Relaxed point defects in ZnTiO3 (R3c)

Each is one defect in a periodic cell, named by the atoms that it adds and removes. Nearby atoms may have rearranged, and its site needn't be the most stable one. Unless it was free, the lattice is the bulk crystal's, which may come from another functional.

Rh in place of one Ti atom (O48RhTi15Zn16, charge +1, atomic moments summing to 1.9 μB), loosely relaxed in r2SCAN:
80
Lattice="-5.0826 -8.8034 0 -10.1652 0 0 -5.0826 -2.9345 -9.1681" pbc="T T T"
Zn -10.153 -2.939 -9.164
Ti -17.77 -10.27 -8.436
Ti -12.723 -10.246 -8.449
Ti -15.27 -5.89 -8.449
Ti -10.167 -5.856 -8.446
O -14.343 -10.463 -7.557
O -17.137 -8.754 -7.55
O -14.254 -7.184 -7.559
O -9.153 -7.167 -7.569
O -11.797 -6.079 -7.556
O -9.526 -4.345 -7.553
O -11.733 -2.791 -7.552
O -9.271 -10.433 -7.535
O -12.041 -8.782 -7.533
O -6.701 -6.056 -7.536
O -14.583 -4.32 -7.524
O -6.648 -2.832 -7.545
Zn -15.248 -8.803 -6.87
Zn -10.15 -8.747 -6.886
Zn -12.673 -4.419 -6.85
Zn -7.655 -4.426 -6.849
Rh -5.103 -2.932 -6.258
Ti -12.713 -7.346 -6.141
Ti -7.62 -7.341 -6.14
Ti -10.166 -2.93 -6.136
O -10.834 -10.292 -5.262
O -15.9 -10.217 -5.262
O -13.693 -8.661 -5.264
O -8.634 -8.666 -5.273
O -11.059 -7.554 -5.267
O -16.153 -7.529 -5.262
O -13.349 -5.822 -5.261
O -8.287 -5.828 -5.251
O -11.16 -4.254 -5.262
O -6.081 -4.293 -5.273
O -13.602 -3.121 -5.256
O -8.535 -3.123 -5.252
Zn -17.794 -10.271 -4.605
Zn -15.243 -5.866 -4.582
Zn -10.182 -5.867 -4.581
Zn -7.65 -1.47 -4.55
Ti -15.26 -8.798 -3.85
Ti -10.145 -8.77 -3.831
Ti -12.721 -4.405 -3.841
Ti -7.637 -4.407 -3.847
O -11.802 -8.998 -2.993
O -6.723 -8.998 -2.969
O -14.601 -7.285 -2.969
O -11.71 -5.728 -2.962
O -6.638 -5.72 -2.97
O -9.264 -4.593 -2.952
O -4.178 -4.599 -2.954
O -12.056 -2.887 -2.974
O -6.969 -2.884 -2.979
O -9.177 -1.314 -2.968
O -4.097 -1.322 -2.985
O -9.501 -7.287 -2.945
Zn -12.711 -7.339 -2.298
Zn -7.605 -7.335 -2.282
Zn -10.167 -2.926 -2.307
Zn -5.082 -2.932 -2.306
Ti -5.083 -5.861 -1.558
Ti -7.619 -1.472 -1.56
Ti -2.547 -1.475 -1.566
Ti -10.173 -5.866 -1.547
O -8.261 -8.763 -0.668
O -13.352 -8.749 -0.678
O -11.144 -7.191 -0.665
O -6.076 -7.192 -0.677
O -13.615 -6.075 -0.669
O -8.524 -6.057 -0.661
O -5.736 -4.353 -0.675
O -10.821 -4.348 -0.654
O -8.611 -2.772 -0.663
O -3.525 -2.79 -0.684
O -11.06 -1.666 -0.679
O -5.979 -1.656 -0.688
Zn -15.246 -8.8 -0.102
Zn -7.623 -4.386 -0.001
Zn -2.56 -4.411 -0.001

Rh in place of one Ti atom (O48RhTi15Zn16, charge +3, atomic moments summing to 1.9 μB), loosely relaxed in r2SCAN:
80
Lattice="-5.0826 -8.8034 0 -10.1652 0 0 -5.0826 -2.9345 -9.1681" pbc="T T T"
Zn -7.653 -7.347 -9.164
Zn -10.149 -2.953 -9.165
Ti -12.722 -10.243 -8.453
Ti -15.27 -5.898 -8.454
Ti -10.171 -5.867 -8.46
Ti -17.77 -10.273 -8.442
O -14.347 -10.468 -7.557
O -17.145 -8.751 -7.553
O -14.25 -7.192 -7.562
O -9.144 -7.165 -7.572
O -11.797 -6.103 -7.566
O -9.558 -4.342 -7.567
O -9.305 -10.451 -7.525
O -12.025 -8.79 -7.516
O -6.704 -6.023 -7.518
O -14.566 -4.326 -7.517
O -11.76 -2.8 -7.522
O -6.619 -2.835 -7.533
Zn -15.253 -8.803 -6.87
Zn -10.141 -8.736 -6.865
Zn -12.661 -4.45 -6.856
Zn -7.694 -4.414 -6.872
Rh -5.081 -2.943 -6.253
Ti -12.711 -7.357 -6.148
Ti -7.609 -7.33 -6.146
Ti -10.178 -2.926 -6.149
O -10.845 -10.28 -5.278
O -15.906 -10.217 -5.269
O -13.695 -8.664 -5.269
O -8.65 -8.667 -5.292
O -16.147 -7.525 -5.272
O -11.065 -7.544 -5.252
O -13.345 -5.787 -5.289
O -6.008 -4.255 -5.283
O -8.505 -3.15 -5.292
O -13.635 -3.077 -5.284
O -8.267 -5.812 -5.247
O -11.164 -4.252 -5.247
Zn -10.165 -5.87 -4.597
Zn -7.63 -10.243 -4.547
Zn -15.219 -5.881 -4.544
Zn -7.649 -1.483 -4.543
Ti -15.255 -8.798 -3.856
Ti -10.151 -8.75 -3.821
Ti -12.677 -4.437 -3.818
Ti -7.682 -4.408 -3.828
O -11.804 -8.998 -2.992
O -6.724 -9.004 -2.98
O -14.603 -7.278 -2.985
O -6.63 -5.709 -2.994
O -4.181 -4.594 -2.993
O -12.061 -2.881 -2.991
O -6.97 -2.879 -2.995
O -9.166 -1.319 -2.988
O -4.094 -1.319 -2.993
O -9.495 -7.277 -2.935
O -11.715 -5.743 -2.936
O -9.281 -4.583 -2.933
Zn -12.728 -7.357 -2.282
Zn -7.588 -7.336 -2.287
Zn -10.178 -2.904 -2.29
Zn -5.082 -2.935 -2.32
Ti -5.086 -5.863 -1.554
Ti -7.619 -1.473 -1.558
Ti -2.551 -1.474 -1.554
Ti -10.169 -5.875 -1.522
O -8.254 -8.763 -0.656
O -13.356 -8.749 -0.679
O -6.081 -7.195 -0.686
O -13.619 -6.083 -0.666
O -5.737 -4.353 -0.687
O -8.621 -2.773 -0.665
O -3.532 -2.798 -0.694
O -11.058 -1.674 -0.685
O -5.98 -1.659 -0.694
O -11.145 -7.2 -0.636
O -8.518 -6.057 -0.641
O -10.829 -4.358 -0.629
Zn -15.252 -8.804 -0.112
Zn -7.617 -4.378 -0.004

Rh in place of one Ti atom (O48RhTi15Zn16, charge -3), loosely relaxed in r2SCAN:
80
Lattice="-5.0826 -8.8034 0 -10.1652 0 0 -5.0826 -2.9345 -9.1681" pbc="T T T"
Zn -5.089 -2.932 -9.162
Ti -17.764 -10.26 -8.484
Ti -12.7 -10.259 -8.478
Ti -15.25 -5.882 -8.473
Ti -10.158 -5.862 -8.445
O -9.235 -10.411 -7.574
O -17.122 -8.741 -7.556
O -12.046 -8.726 -7.552
O -14.248 -7.207 -7.566
O -14.55 -4.398 -7.573
O -11.69 -2.79 -7.556
O -6.705 -2.822 -7.603
O -14.346 -10.456 -7.548
O -9.184 -7.204 -7.545
O -6.715 -6.068 -7.546
O -11.799 -6.039 -7.539
O -9.49 -4.363 -7.545
Zn -15.242 -8.803 -6.884
Zn -10.176 -8.822 -6.854
Zn -12.697 -4.368 -6.852
Zn -7.595 -4.411 -6.841
Rh -5.071 -2.934 -6.289
Ti -12.688 -7.337 -6.174
Ti -7.63 -7.333 -6.169
Ti -10.162 -2.934 -6.171
O -15.882 -10.22 -5.255
O -13.683 -8.657 -5.259
O -16.136 -7.542 -5.258
O -11.066 -7.506 -5.255
O -8.292 -5.84 -5.259
O -11.11 -4.269 -5.25
O -10.836 -10.126 -5.233
O -8.582 -8.66 -5.237
O -13.355 -5.834 -5.246
O -6.128 -4.336 -5.228
O -13.474 -3.145 -5.229
O -8.525 -3.125 -5.248
Zn -17.779 -10.267 -4.602
Zn -15.239 -5.868 -4.622
Zn -7.612 -1.48 -4.619
Zn -10.157 -5.867 -4.534
Ti -15.236 -8.796 -3.869
Ti -10.185 -8.846 -3.906
Ti -12.735 -4.358 -3.921
Ti -7.562 -4.39 -3.898
O -6.7 -8.988 -2.963
O -14.578 -7.288 -2.963
O -9.512 -7.28 -2.973
O -11.698 -5.714 -2.966
O -9.242 -4.599 -2.965
O -6.951 -2.867 -2.96
O -9.172 -1.325 -2.971
O -4.076 -1.33 -2.954
O -11.806 -8.982 -2.931
O -6.641 -5.744 -2.937
O -4.186 -4.598 -2.941
O -12.035 -2.876 -2.931
Zn -12.684 -7.305 -2.314
Zn -7.647 -7.349 -2.301
Zn -10.146 -2.953 -2.313
Zn -5.074 -2.928 -2.307
Ti -10.164 -5.867 -1.634
Ti -5.088 -5.85 -1.595
Ti -7.611 -1.456 -1.577
Ti -2.534 -1.49 -1.589
O -13.367 -8.765 -0.663
O -8.277 -8.763 -0.696
O -11.154 -7.195 -0.682
O -6.052 -7.19 -0.668
O -13.613 -6.065 -0.677
O -8.526 -6.078 -0.687
O -10.811 -4.351 -0.681
O -5.74 -4.346 -0.668
O -8.589 -2.803 -0.692
O -3.523 -2.805 -0.66
O -11.049 -1.657 -0.674
O -5.972 -1.652 -0.664
Zn -10.149 -8.783 -0.007
Zn -12.692 -4.415 -0.008
Zn -7.633 -4.418 -0.007

Rh in place of one Ti atom (O48RhTi15Zn16, charge -2, atomic moments summing to 0.9 μB), loosely relaxed in r2SCAN:
80
Lattice="-5.0826 -8.8034 0 -10.1652 0 0 -5.0826 -2.9345 -9.1681" pbc="T T T"
Zn -15.241 -11.723 -9.165
Zn -10.177 -11.734 -9.164
Zn -12.721 -7.352 -9.164
Ti -17.776 -10.261 -8.461
Ti -12.716 -10.26 -8.463
Ti -15.259 -5.882 -8.452
Ti -10.171 -5.867 -8.423
O -14.361 -10.458 -7.55
O -9.242 -10.413 -7.564
O -17.13 -8.739 -7.553
O -14.259 -7.201 -7.562
O -6.727 -6.071 -7.557
O -14.569 -4.401 -7.558
O -11.703 -2.792 -7.558
O -6.708 -2.816 -7.595
O -12.06 -8.726 -7.55
O -9.192 -7.201 -7.545
O -11.807 -6.037 -7.542
O -9.499 -4.364 -7.545
Zn -15.248 -8.804 -6.877
Zn -10.19 -8.819 -6.845
Zn -12.706 -4.369 -6.837
Zn -7.604 -4.414 -6.835
Rh -5.083 -2.933 -6.285
Ti -12.7 -7.343 -6.152
Ti -10.167 -2.935 -6.155
Ti -7.631 -7.343 -6.145
O -15.894 -10.219 -5.253
O -13.694 -8.661 -5.257
O -16.144 -7.531 -5.261
O -11.071 -7.505 -5.255
O -8.294 -5.845 -5.258
O -11.118 -4.265 -5.253
O -10.837 -10.13 -5.225
O -8.59 -8.655 -5.242
O -13.359 -5.84 -5.247
O -6.143 -4.329 -5.225
O -13.491 -3.154 -5.224
O -8.538 -3.122 -5.247
Zn -17.794 -10.273 -4.605
Zn -15.243 -5.857 -4.614
Zn -7.617 -1.481 -4.616
Zn -10.164 -5.866 -4.53
Ti -15.249 -8.802 -3.851
Ti -10.199 -8.85 -3.88
Ti -12.74 -4.353 -3.897
Ti -7.568 -4.391 -3.882
O -6.716 -8.987 -2.965
O -14.591 -7.294 -2.963
O -9.523 -7.292 -2.973
O -11.705 -5.716 -2.966
O -9.251 -4.6 -2.969
O -6.965 -2.872 -2.952
O -9.182 -1.323 -2.966
O -4.088 -1.325 -2.956
O -11.817 -8.982 -2.934
O -6.646 -5.742 -2.937
O -4.195 -4.6 -2.942
O -12.043 -2.875 -2.927
Zn -12.697 -7.304 -2.307
Zn -7.656 -7.344 -2.296
Zn -10.152 -2.956 -2.31
Zn -5.081 -2.932 -2.298
Ti -10.174 -5.87 -1.613
Ti -5.095 -5.857 -1.577
Ti -7.622 -1.463 -1.56
Ti -2.539 -1.488 -1.571
O -13.373 -8.767 -0.664
O -8.284 -8.766 -0.694
O -11.157 -7.192 -0.681
O -6.061 -7.189 -0.668
O -13.616 -6.064 -0.678
O -8.535 -6.069 -0.693
O -10.816 -4.352 -0.678
O -5.745 -4.348 -0.664
O -8.604 -2.797 -0.681
O -3.531 -2.798 -0.664
O -11.061 -1.653 -0.674
O -5.981 -1.654 -0.67
Zn -12.703 -4.411 -0.004

Rh in place of one Ti atom (O48RhTi15Zn16, atomic moments summing to 1 μB), loosely relaxed in r2SCAN:
80
Lattice="-5.0826 -8.8034 0 -10.1652 0 0 -5.0826 -2.9345 -9.1681" pbc="T T T"
Ti -17.773 -10.267 -8.444
Ti -12.72 -10.251 -8.448
Ti -15.266 -5.887 -8.448
Ti -10.168 -5.864 -8.43
O -14.347 -10.461 -7.558
O -17.134 -8.752 -7.556
O -14.258 -7.189 -7.561
O -9.174 -7.186 -7.556
O -11.804 -6.062 -7.551
O -6.713 -6.064 -7.553
O -9.512 -4.352 -7.55
O -11.719 -2.783 -7.56
O -6.661 -2.809 -7.55
O -9.258 -10.429 -7.542
O -12.056 -8.763 -7.55
O -14.574 -4.356 -7.539
Zn -15.249 -8.803 -6.868
Zn -10.173 -8.781 -6.849
Zn -12.687 -4.395 -6.842
Zn -7.629 -4.423 -6.838
Rh -5.092 -2.935 -6.267
Ti -12.711 -7.337 -6.139
Ti -7.628 -7.342 -6.139
Ti -10.164 -2.936 -6.139
O -15.897 -10.22 -5.26
O -13.698 -8.659 -5.264
O -8.607 -8.657 -5.254
O -16.149 -7.532 -5.265
O -11.067 -7.53 -5.267
O -8.284 -5.831 -5.258
O -11.151 -4.257 -5.264
O -8.54 -3.125 -5.251
O -10.839 -10.209 -5.248
O -13.354 -5.832 -5.248
O -6.099 -4.297 -5.241
O -13.575 -3.133 -5.238
Zn -17.794 -10.276 -4.609
Zn -12.709 -10.275 -4.603
Zn -15.246 -5.865 -4.604
Zn -10.171 -5.866 -4.561
Ti -10.167 -8.817 -3.85
Ti -12.732 -4.383 -3.854
Ti -7.599 -4.394 -3.856
Ti -15.253 -8.801 -3.848
O -11.805 -8.992 -2.965
O -6.722 -8.996 -2.965
O -14.597 -7.29 -2.964
O -9.516 -7.292 -2.966
O -11.717 -5.716 -2.97
O -6.637 -5.729 -2.958
O -9.258 -4.598 -2.969
O -4.181 -4.596 -2.95
O -12.05 -2.885 -2.957
O -6.973 -2.886 -2.954
O -9.177 -1.318 -2.968
O -4.097 -1.322 -2.962
Zn -12.703 -7.326 -2.305
Zn -7.631 -7.338 -2.3
Zn -10.156 -2.94 -2.31
Zn -5.085 -2.935 -2.288
Ti -10.17 -5.869 -1.573
Ti -5.09 -5.867 -1.562
Ti -7.62 -1.467 -1.563
Ti -2.544 -1.478 -1.564
O -13.356 -8.753 -0.674
O -8.266 -8.76 -0.673
O -11.147 -7.19 -0.676
O -6.072 -7.193 -0.672
O -13.613 -6.071 -0.677
O -8.526 -6.06 -0.677
O -10.818 -4.353 -0.67
O -5.737 -4.355 -0.67
O -8.613 -2.779 -0.672
O -3.527 -2.793 -0.676
O -11.064 -1.662 -0.675
O -5.982 -1.658 -0.679
Zn -15.247 -8.803 -0.086
Zn -7.628 -4.393 -0.001
Zn -2.551 -4.411 -0.001
Zn -5.074 -0.001 -0.001

Rh in place of one Ti atom (O48RhTi15Zn16, charge +2, atomic moments summing to 2.8 μB), loosely relaxed in r2SCAN:
80
Lattice="-5.0826 -8.8034 0 -10.1652 0 0 -5.0826 -2.9345 -9.1681" pbc="T T T"
Zn -7.647 -7.345 -9.163
Zn -10.151 -2.948 -9.167
Ti -10.169 -5.865 -8.458
Ti -17.766 -10.268 -8.443
Ti -12.727 -10.242 -8.447
Ti -15.268 -5.895 -8.447
O -14.344 -10.467 -7.552
O -17.144 -8.754 -7.551
O -14.254 -7.187 -7.557
O -9.147 -7.16 -7.566
O -11.796 -6.1 -7.566
O -9.552 -4.341 -7.563
O -9.305 -10.447 -7.526
O -12.037 -8.789 -7.524
O -6.702 -6.029 -7.524
O -14.564 -4.325 -7.525
O -11.755 -2.787 -7.528
O -6.623 -2.833 -7.536
Zn -15.251 -8.803 -6.869
Zn -10.149 -8.732 -6.881
Zn -12.657 -4.448 -6.876
Zn -7.69 -4.421 -6.876
Rh -5.082 -2.942 -6.246
Ti -12.717 -7.351 -6.143
Ti -7.614 -7.338 -6.139
Ti -10.173 -2.926 -6.14
O -10.841 -10.279 -5.273
O -15.903 -10.224 -5.259
O -13.694 -8.661 -5.263
O -8.635 -8.662 -5.274
O -16.148 -7.528 -5.265
O -11.06 -7.546 -5.262
O -13.347 -5.802 -5.275
O -8.267 -5.81 -5.252
O -11.167 -4.256 -5.258
O -6.017 -4.259 -5.283
O -13.634 -3.081 -5.285
O -8.51 -3.147 -5.279
Zn -7.622 -10.245 -4.556
Zn -15.225 -5.887 -4.553
Zn -10.167 -5.87 -4.599
Zn -7.651 -1.475 -4.55
Ti -15.253 -8.802 -3.851
Ti -10.151 -8.755 -3.828
Ti -12.679 -4.437 -3.827
Ti -7.674 -4.406 -3.826
O -11.802 -8.999 -2.992
O -6.721 -9.001 -2.97
O -14.601 -7.284 -2.972
O -6.632 -5.714 -2.993
O -4.179 -4.592 -2.994
O -12.062 -2.887 -2.99
O -6.97 -2.887 -2.988
O -9.171 -1.319 -2.976
O -4.096 -1.319 -2.993
O -9.499 -7.277 -2.939
O -11.715 -5.74 -2.944
O -9.279 -4.587 -2.938
Zn -12.721 -7.355 -2.285
Zn -7.597 -7.335 -2.288
Zn -10.178 -2.91 -2.29
Zn -5.08 -2.933 -2.315
Ti -5.085 -5.863 -1.558
Ti -7.619 -1.474 -1.559
Ti -2.554 -1.474 -1.559
Ti -10.17 -5.872 -1.526
O -8.257 -8.764 -0.66
O -13.355 -8.749 -0.675
O -6.081 -7.192 -0.682
O -13.623 -6.076 -0.666
O -8.52 -6.057 -0.652
O -5.736 -4.354 -0.686
O -8.616 -2.771 -0.664
O -3.529 -2.795 -0.689
O -11.063 -1.673 -0.683
O -5.982 -1.659 -0.691
O -11.148 -7.199 -0.646
O -10.826 -4.358 -0.641
Zn -15.253 -8.806 -0.116
Zn -7.621 -4.381 -0.002

Na in place of one Zn atom (NaO48Ti16Zn15, charge +3), loosely relaxed in r2SCAN:
80
Lattice="-5.0826 -8.8034 0 -10.1652 0 0 -5.0826 -2.9345 -9.1681" pbc="T T T"
Zn -12.727 -7.33 -9.112
Zn -7.612 -7.219 -9.14
Na -5.311 -2.997 -8.972
Ti -17.848 -10.166 -8.393
Ti -15.272 -5.854 -8.407
Ti -10.206 -5.855 -8.403
Ti -12.916 -10.282 -8.28
O -12.064 -8.772 -7.584
O -9.549 -4.291 -7.551
O -11.817 -2.773 -7.621
O -14.502 -10.414 -7.459
O -9.301 -10.426 -7.526
O -17.175 -8.725 -7.484
O -14.249 -7.18 -7.533
O -9.21 -7.129 -7.494
O -6.751 -6.067 -7.504
O -11.835 -6.047 -7.517
O -14.669 -4.4 -7.449
O -6.776 -2.715 -7.407
Zn -12.756 -4.374 -6.953
Zn -10.205 -8.771 -6.888
Zn -15.303 -8.701 -6.871
Zn -7.653 -4.411 -6.845
Ti -12.736 -7.335 -6.118
Ti -7.667 -7.339 -6.122
Ti -10.184 -2.994 -6.144
Ti -5.112 -2.908 -6.133
O -13.741 -8.678 -5.256
O -11.096 -7.538 -5.254
O -11.194 -4.3 -5.28
O -13.639 -3.164 -5.268
O -15.993 -10.264 -5.208
O -10.822 -10.222 -5.223
O -8.634 -8.649 -5.246
O -16.158 -7.545 -5.209
O -13.397 -5.88 -5.151
O -8.276 -5.823 -5.179
O -6.135 -4.231 -5.212
O -8.609 -3.146 -5.202
Zn -15.304 -5.841 -4.846
Zn -12.725 -10.289 -4.661
Zn -10.173 -5.899 -4.56
Zn -2.651 -1.496 -4.591
Ti -15.336 -8.997 -3.968
Ti -10.176 -8.809 -3.883
Ti -12.634 -4.368 -3.916
Ti -7.609 -4.492 -3.813
O -11.808 -9.072 -3.005
O -9.57 -7.28 -2.964
O -11.664 -5.637 -2.96
O -4.184 -4.506 -2.967
O -12.078 -2.871 -2.986
O -9.187 -1.388 -3.004
O -4.055 -1.266 -2.968
O -6.692 -8.951 -2.903
O -6.558 -5.812 -2.877
O -9.21 -4.6 -2.888
O -6.95 -2.936 -2.918
O -14.4 -7.386 -2.831
Zn -7.708 -7.35 -2.351
Zn -12.352 -7.326 -2.367
Zn -10.203 -2.973 -2.254
Zn -5.056 -2.796 -2.274
Ti -4.901 -5.58 -1.694
Ti -7.628 -1.626 -1.704
O -14.755 -8.011 -1.552
Ti -10.106 -5.854 -1.5
Ti -2.521 -1.461 -1.543
O -13.536 -8.521 -0.926
O -11.153 -7.196 -0.673
O -8.425 -6.109 -0.669
O -3.61 -2.727 -0.669
O -11.141 -1.858 -0.684
O -6.075 -1.615 -0.671
O -8.159 -8.678 -0.615
O -13.599 -5.928 -0.632
O -10.792 -4.421 -0.597
O -5.745 -4.357 -0.627
O -8.625 -2.752 -0.641
Zn -5.115 -0.013 -0.026

Na in place of one Zn atom (NaO48Ti16Zn15, charge +2, atomic moments summing to 0.9 μB), loosely relaxed in r2SCAN:
80
Lattice="-5.0826 -8.8034 0 -10.1652 0 0 -5.0826 -2.9345 -9.1681" pbc="T T T"
Zn -12.742 -7.353 -9.162
O -19.2 -11.077 -8.605
Ti -17.472 -10.069 -8.517
Ti -12.608 -10.31 -8.441
Ti -10.192 -5.889 -8.431
Ti -15.247 -5.799 -8.434
O -14.322 -10.496 -7.567
O -14.23 -7.169 -7.569
O -9.53 -4.362 -7.552
O -11.711 -2.735 -7.592
O -12.065 -8.763 -7.53
O -16.992 -8.676 -7.47
O -9.175 -7.198 -7.543
O -11.808 -6.051 -7.518
O -6.732 -6.067 -7.526
O -14.58 -4.403 -7.454
O -6.623 -2.789 -7.475
O -9.143 -10.411 -7.437
Zn -7.652 -4.411 -6.959
Zn -15.095 -8.806 -6.909
Zn -12.669 -4.346 -6.908
Zn -10.244 -8.683 -6.768
Ti -12.741 -7.28 -6.178
Ti -10.131 -2.923 -6.166
Ti -7.579 -7.337 -6.125
Ti -5.165 -3.054 -6.123
O -10.775 -10.227 -5.295
O -8.6 -8.671 -5.282
O -13.715 -8.648 -5.254
O -11.166 -4.238 -5.308
O -13.626 -3.138 -5.281
O -15.883 -10.227 -5.222
O -16.157 -7.505 -5.17
O -11.104 -7.546 -5.238
O -13.364 -5.85 -5.211
O -8.314 -5.823 -5.242
O -6.097 -4.321 -5.229
O -8.52 -3.12 -5.236
Zn -12.672 -10.245 -4.805
Zn -10.222 -5.875 -4.641
Zn -12.712 -1.491 -4.621
Zn -5.06 -5.885 -4.498
Ti -15.262 -8.829 -3.909
Ti -7.669 -4.534 -3.909
Ti -12.702 -4.369 -3.904
Ti -10.136 -8.821 -3.849
O -11.828 -9.043 -2.97
O -9.502 -7.316 -2.985
O -11.665 -5.692 -3.032
O -6.631 -5.739 -2.971
O -4.151 -4.654 -2.971
O -6.864 -2.981 -3.003
O -12.07 -2.879 -3.002
O -4.09 -1.337 -2.98
O -6.668 -9.001 -2.901
O -9.257 -4.576 -2.94
O -9.164 -1.283 -2.852
O -14.561 -7.367 -2.834
Zn -12.633 -7.299 -2.634
Zn -7.627 -7.333 -2.26
Zn -4.97 -2.998 -2.299
Zn -10.199 -2.938 -2.287
Ti -7.478 -1.761 -1.825
Ti -10.127 -5.827 -1.602
Ti -2.56 -1.492 -1.57
Ti -5.055 -5.848 -1.503
Na -15.231 -8.884 -1.08
O -11.19 -7.276 -0.777
O -8.226 -8.767 -0.665
O -6.139 -7.043 -0.654
O -8.566 -6.071 -0.671
O -5.757 -4.317 -0.67
O -3.608 -2.784 -0.692
O -8.611 -2.739 -0.684
O -11.177 -1.885 -0.665
O -6.055 -1.608 -0.657
O -13.571 -6.024 -0.587
O -10.821 -4.441 -0.639
Zn -2.534 -4.295 -0.002
Zn -5.02 -0.039 -0.017

Na in place of one Zn atom (NaO114Ti38Zn37, charge -1), relaxed in r2SCAN:
190
Lattice="7.6239 10.2706 4.584 12.7066 -1.4672 -4.584 -5.0826 11.7378 -4.584" pbc="T T T"
O 8.268 8.814 -7.498
O 6.042 10.441 -7.498
O 8.564 11.556 -7.498
Zn 5.085 8.804 -6.865
Zn 10.164 8.804 -6.864
Zn 7.624 13.203 -6.865
Ti 7.624 10.27 -6.159
Ti 10.159 5.87 -6.144
Ti 2.547 10.274 -6.144
Ti 10.167 14.665 -6.144
O 12.05 3.019 -5.268
O 9.183 4.545 -5.26
O 6.723 5.685 -5.261
O 11.804 5.687 -5.262
O 4.431 7.38 -5.253
O 9.515 7.379 -5.25
O 1.567 8.942 -5.262
O 11.725 8.949 -5.253
O -0.868 10.064 -5.268
O 4.176 10.079 -5.251
O 1.888 11.784 -5.26
O 12.047 11.782 -5.26
O 4.105 13.344 -5.26
O 9.184 13.352 -5.251
O 6.719 14.481 -5.253
O 11.804 14.482 -5.261
O 9.504 16.181 -5.262
O 11.693 17.729 -5.268
O 6.636 8.953 -5.249
O 9.26 10.072 -5.249
O 6.979 11.785 -5.249
Zn 10.164 2.927 -4.575
Zn 2.545 7.333 -4.574
Zn 7.625 7.343 -4.575
Zn 12.709 7.339 -4.574
Zn -0.004 11.742 -4.574
Zn 5.09 11.733 -4.575
Zn 10.16 11.733 -4.575
Zn 7.622 16.138 -4.574
Zn 12.715 16.141 -4.575
Ti 7.627 4.406 -3.851
Ti 2.544 13.199 -3.851
Ti 12.701 13.205 -3.851
Ti 10.191 -0.009 -3.839
Ti 12.703 4.401 -3.849
Ti 0.002 8.806 -3.849
Ti 5.088 8.806 -3.847
Ti 10.16 8.805 -3.847
Ti -2.561 13.186 -3.839
Ti 7.624 13.199 -3.847
Ti 10.167 17.603 -3.849
Ti 15.243 17.633 -3.839
O 8.522 -0.195 -2.973
O 5.744 1.52 -2.975
O 10.818 1.527 -2.958
O 3.525 3.075 -2.964
O 8.608 3.086 -2.965
O 13.685 3.078 -2.967
O 5.99 4.219 -2.975
O 11.069 4.217 -2.963
O 3.197 5.915 -2.97
O 8.279 5.921 -2.967
O 13.361 5.92 -2.971
O 0.989 7.478 -2.971
O 6.07 7.484 -2.962
O 11.151 7.484 -2.966
O -1.634 8.618 -2.966
O 3.449 8.61 -2.966
O 8.527 8.614 -2.959
O 13.61 8.613 -2.97
O 0.66 10.314 -2.963
O 5.739 10.318 -2.959
O 10.815 10.317 -2.962
O 15.906 10.317 -2.964
O -1.544 11.876 -2.958
O 3.531 11.878 -2.967
O 8.609 11.88 -2.959
O 13.683 11.88 -2.975
O 0.911 13.011 -2.965
O 5.989 13.01 -2.961
O 11.064 13.012 -2.967
O 16.143 13.016 -2.975
O -1.887 14.726 -2.973
O 3.202 14.712 -2.975
O 8.275 14.717 -2.966
O 13.355 14.714 -2.965
O 0.987 16.275 -2.975
O 6.067 16.283 -2.97
O 11.145 16.281 -2.963
O 16.24 16.28 -2.973
O 3.443 17.419 -2.964
O 8.524 17.413 -2.971
O 13.6 17.407 -2.958
O 10.823 19.115 -2.967
Zn 7.633 1.463 -2.295
Zn -0.003 5.875 -2.281
Zn 5.085 5.872 -2.286
Zn 10.166 5.874 -2.282
Zn 15.245 5.863 -2.281
Zn 2.547 10.267 -2.282
Zn 7.624 10.27 -2.275
Zn 12.704 10.27 -2.285
Zn -0.007 14.666 -2.295
Zn 5.086 14.669 -2.286
Zn 10.161 14.67 -2.282
Zn 15.247 14.681 -2.295
Zn 7.631 19.073 -2.281
Ti 5.096 2.937 -1.553
Ti 10.166 2.932 -1.555
Ti 2.541 7.334 -1.554
Ti 12.708 7.335 -1.554
Ti -0.002 11.737 -1.554
Ti 15.238 11.746 -1.553
Ti 2.539 16.125 -1.553
Ti 7.624 16.14 -1.554
Ti 12.708 16.14 -1.555
Ti -0.023 2.942 -1.547
Ti 7.624 7.338 -1.549
Ti 17.794 7.311 -1.547
Ti 5.085 11.736 -1.549
Ti 10.163 11.736 -1.549
Ti 5.102 20.557 -1.547
O 2.069 0.077 -0.689
O 4.145 1.644 -0.654
O 1.62 2.733 -0.66
O 6.741 2.746 -0.682
O 4.429 4.459 -0.685
O 9.515 4.453 -0.675
O 1.565 6.011 -0.672
O 6.644 6.01 -0.679
O 11.722 6.013 -0.677
O 4.182 7.145 -0.683
O 9.264 7.151 -0.67
O 14.343 7.152 -0.672
O 17.155 8.838 -0.66
O 1.89 8.851 -0.677
O 6.973 8.851 -0.664
O 12.054 8.851 -0.682
O 4.104 10.41 -0.67
O 9.18 10.415 -0.664
O 14.255 10.408 -0.686
O 19.23 10.555 -0.69
O 1.642 11.542 -0.675
O 6.722 11.544 -0.664
O 11.804 11.55 -0.679
O 16.835 11.569 -0.654
O 4.427 13.25 -0.679
O 9.507 13.25 -0.67
O 14.583 13.267 -0.682
O 1.551 14.797 -0.682
O 6.64 14.815 -0.683
O 11.718 14.816 -0.675
O 4.19 15.943 -0.686
O 9.263 15.947 -0.677
O 1.895 17.597 -0.654
O 6.966 17.648 -0.672
O 4.1 19.24 -0.659
O 1.575 20.178 -0.691
Zn 2.54 4.387 0.008
Zn 7.63 4.403 0.011
Zn 5.084 8.797 0.021
Zn 10.171 8.806 0.021
Zn 15.261 8.808 0.008
Zn 2.542 13.199 0.011
Zn 7.62 13.207 0.021
Zn 12.703 13.208 0.011
Zn 5.073 17.615 0.008
Ti 5.078 5.858 0.732
Ti 10.165 5.871 0.742
Ti 2.544 10.269 0.742
Ti 12.717 10.271 0.732
Ti 5.076 14.681 0.732
Ti 10.163 14.67 0.742
Ti 7.624 10.27 0.757
O 3.443 5.675 1.614
O 5.73 7.376 1.593
O 10.827 7.382 1.614
O 3.522 8.942 1.614
O 13.695 8.947 1.614
O 8.609 8.955 1.644
O 5.993 10.076 1.643
O 11.079 10.077 1.593
O 8.272 11.78 1.643
O 6.066 13.359 1.593
O 8.525 14.488 1.614
O 5.736 16.189 1.613
Zn 7.619 7.327 2.318
Zn 5.079 11.746 2.319
Zn 10.175 11.737 2.32
Na 7.624 10.27 4.526
